Relaxed surfaces of Ta3NbCa4N8 (P2/m)

Miller indices refer to the conventional cell with roughly a = 5.5 Å, b = 12.7 Å, c = 5.8 Å, beta = 108.2°. A slab's termination, or an adsorbate's site, needn't be the most stable one. Unless it was free, the lattice is the bulk crystal's, which may come from another functional.

A (141) slab (40 Ca, 80 N, 10 Nb and 30 Ta atoms), relaxed in r2SCAN:
160
Lattice="9.1713 0 0 -0.8592 18.3559 0 0 0 24.4751" pbc="T T F"
Ca 8.951 0.209 7.523
Ca 1.98 2.483 7.508
Ca 4.177 4.787 7.519
Ca 8.565 9.363 7.528
Ca 1.57 11.673 7.512
Ca 3.749 13.962 7.534
Ca 5.92 16.251 7.494
N 6.437 0.334 7.582
N 8.672 2.689 7.607
N 1.681 4.985 7.583
Ca 6.381 7.066 7.553
N 3.884 7.315 7.588
N 6.052 9.618 7.598
N 8.223 11.886 7.597
N 1.219 14.16 7.588
N 3.41 16.437 7.613
N 2.233 0.026 7.675
N 4.407 2.339 7.74
N 6.62 4.665 7.668
N 8.778 6.944 7.738
N 4.004 11.552 7.747
N 8.36 16.114 7.746
N 1.83 9.289 7.773
N 6.182 13.831 7.751
Ta 4.417 0.232 7.87
Nb 6.57 2.57 7.908
Ta 8.742 4.8 7.88
Nb 1.75 7.057 7.878
Ta 3.93 9.361 7.889
Ta 6.141 11.663 7.881
Ta 8.336 13.98 7.884
Ta 1.349 16.312 7.887
N 4.364 0.254 9.81
N 6.532 2.5 9.846
N 8.74 4.825 9.815
N 1.745 7.128 9.843
N 3.922 9.405 9.835
N 6.102 11.715 9.825
N 8.285 14.01 9.824
N 1.291 16.282 9.819
N 2.18 2.355 9.898
N 8.732 9.214 9.95
N 6.138 16.058 9.939
N 9.134 -0.001 9.968
Ca 6.8 0.074 9.984
Ca 9.005 2.357 9.995
Ta 4.264 2.483 10.041
N 4.345 4.58 9.962
Ca 2.003 4.672 9.997
Nb 6.486 4.772 10.013
Ca 4.195 6.945 9.98
N 6.549 6.96 9.97
Ta 8.686 7.1 10.009
Ta 1.662 9.343 10.029
Ca 6.384 9.265 9.999
N 1.77 11.478 9.99
Ca 8.581 11.548 10.008
Ta 3.855 11.655 10.028
Ca 1.585 13.84 9.978
N 3.937 13.798 9.971
Ca 3.769 16.145 10.009
Nb 2.104 0.217 10.064
Ta 6.035 13.961 10.054
Ta 8.219 16.262 10.053
N 4.414 2.395 12.113
Ta 6.576 6.808 12.12
N 8.738 6.966 12.118
N 1.758 9.295 12.104
N 3.928 11.568 12.126
N 6.127 13.837 12.09
N 8.341 16.17 12.103
Ta 0 0 12.238
Ca 4.586 0 12.238
N 2.181 0.067 12.162
Nb 2.223 2.251 12.15
Ca 6.761 2.316 12.219
Ca -0.215 4.58 12.218
Ta 4.39 4.607 12.247
N 6.562 4.693 12.19
Ca 1.962 6.896 12.228
Ta -0.43 9.178 12.238
Ca 4.156 9.178 12.238
Ca 6.35 11.46 12.247
Ta 3.922 13.749 12.229
N 4.384 6.788 12.349
N 1.75 13.663 12.285
Ca -0.644 13.776 12.257
Ca 1.551 16.04 12.256
Nb 6.09 16.105 12.325
N 6.131 18.289 12.313
N -0.029 2.186 12.373
N 2.185 4.519 12.385
N 6.554 9.061 12.372
N -0.425 11.39 12.357
Ta 1.736 11.548 12.355
N 3.899 15.961 12.362
Ta 0.093 2.094 14.422
Ta 2.277 4.395 14.421
Ta 4.457 6.701 14.447
Ta 6.65 9.013 14.446
Ta 4.048 15.873 14.434
Nb 6.208 18.138 14.411
N 0.037 0.001 14.507
Ca 4.543 2.211 14.466
N 2.174 2.298 14.536
Ca 6.727 4.516 14.497
N 4.375 4.558 14.504
Ca -0.269 6.808 14.467
N 6.542 6.878 14.485
N -0.42 9.142 14.525
Ca 1.928 9.091 14.476
Ta -0.374 11.256 14.466
N 1.763 11.396 14.505
Ca 4.117 11.411 14.495
Nb 1.826 13.584 14.462
Ca 6.309 13.684 14.478
N 3.967 13.775 14.513
Ca -0.693 15.999 14.48
Ca 1.512 18.282 14.492
N 2.21 6.641 14.65
N 4.391 8.951 14.64
N 6.568 11.228 14.632
N 1.78 15.856 14.629
N 6.132 16.001 14.577
N 7.021 2.074 14.656
N 0.027 4.346 14.651
N -0.428 13.531 14.661
N 3.948 18.101 14.665
Ta 6.963 2.044 16.588
Ta -0.024 4.376 16.591
Ta 2.172 6.693 16.595
Ta 4.382 8.995 16.586
Nb 6.562 11.299 16.597
Ta -0.43 13.556 16.595
Nb 1.742 15.786 16.567
Ta 3.895 18.124 16.605
N -0.048 2.242 16.729
N 2.13 4.525 16.724
N 4.309 6.804 16.728
N 6.482 9.067 16.702
N -0.466 11.412 16.737
N 3.905 16.017 16.735
N 1.692 13.691 16.808
N 6.079 18.33 16.8
N 4.902 1.919 16.862
N 7.093 4.196 16.887
Ca 4.563 4.394 16.941
N 0.09 6.47 16.878
N 2.261 8.738 16.877
Ca -0.253 8.993 16.947
N 4.428 11.041 16.887
Ca 1.931 11.29 16.922
N 6.631 13.371 16.892
N -0.36 15.667 16.868
N 1.876 18.021 16.894
Ca 2.392 2.104 16.981
Ca 6.742 6.683 16.964
Ca 4.135 13.569 16.956
Ca 6.333 15.873 16.967
Ca -0.638 18.147 16.953

A (10-1) slab (24 Ca, 48 N, 6 Nb and 18 Ta atoms), relaxed in r2SCAN with the first 32 atoms held:
96
Lattice="6.6536 0 0 0 12.6726 0 0 0 26.7156" pbc="T T F"
N 1.554 1.588 12.116
N 1.543 4.744 12.086
N 1.543 7.928 12.086
N 1.554 11.084 12.116
Ta 3.031 0 12.208
Ca 6.358 0 12.208
Ta 3.031 3.159 12.208
Ca 6.358 3.154 12.208
Ta 3.031 6.336 12.208
Ca 6.358 6.336 12.208
Ta 3.031 9.513 12.208
Ca 6.358 9.518 12.208
N 4.508 1.588 12.301
N 4.518 4.744 12.331
N 4.518 7.928 12.331
N 4.508 11.084 12.301
N 2.986 0 14.385
N 3.045 3.22 14.364
N 3.077 6.336 14.37
N 3.045 9.452 14.364
Nb 4.546 1.482 14.497
Ca 1.219 1.595 14.497
Ta 4.546 4.702 14.497
Ca 1.219 4.768 14.497
Ca 1.219 7.904 14.497
Ta 4.546 7.971 14.497
Ca 1.219 11.078 14.497
Nb 4.546 11.19 14.497
N 6.106 0 14.608
N 6.047 3.22 14.63
N 6.015 6.336 14.623
N 6.047 9.452 14.63
Ca 3.273 0 7.495
Ca 3.284 3.159 7.503
N 5.27 4.767 7.549
Ca 3.263 6.336 7.484
N 5.27 7.906 7.549
Ca 3.284 9.514 7.503
N 1.433 1.603 7.639
N 5.257 1.597 7.552
N 1.433 11.07 7.639
N 5.257 11.076 7.552
N 1.445 4.743 7.706
N 1.445 7.93 7.706
Ta 6.648 3.142 7.847
Ta 6.597 6.336 7.828
Ta 6.648 9.531 7.847
Ta 6.629 0 7.854
N 6.574 0 9.817
N 0.007 3.206 9.789
N 0.018 6.336 9.781
N 0.007 9.466 9.789
Nb 1.584 1.456 9.927
Ca 4.777 1.6 9.944
N 3.01 6.336 9.936
Ca 4.777 11.073 9.944
Nb 1.584 11.217 9.927
N 3.128 0 9.98
N 3.03 3.216 9.988
Ta 1.624 4.728 9.953
Ca 4.799 4.766 9.951
Ta 1.624 7.944 9.953
Ca 4.799 7.906 9.951
N 3.03 9.457 9.988
Ta 5.966 0 16.741
N 4.548 4.748 16.734
Ca 2.787 6.336 16.747
N 4.548 7.924 16.734
Ca 2.784 0 16.762
N 4.542 1.59 16.787
Ta 5.962 3.133 16.752
Ca 2.785 3.155 16.751
Ta 5.957 6.336 16.752
Ca 2.785 9.518 16.751
Ta 5.962 9.54 16.752
N 4.542 11.082 16.787
N 0.9 1.586 16.879
N 0.901 4.748 16.908
N 0.901 7.924 16.908
N 0.9 11.087 16.879
Nb 0.915 1.538 18.849
Nb 0.915 11.135 18.849
Ta 0.963 4.723 18.863
Ta 0.963 7.949 18.863
N 6.108 0 19.031
N 6.12 3.205 18.991
N 6.128 6.336 18.982
N 6.12 9.467 18.991
N 2.327 3.217 19.144
N 2.3 6.336 19.142
N 2.327 9.456 19.144
N 2.341 0 19.155
Ca 4.268 1.593 19.229
Ca 4.298 4.76 19.207
Ca 4.298 7.913 19.207
Ca 4.268 11.08 19.229
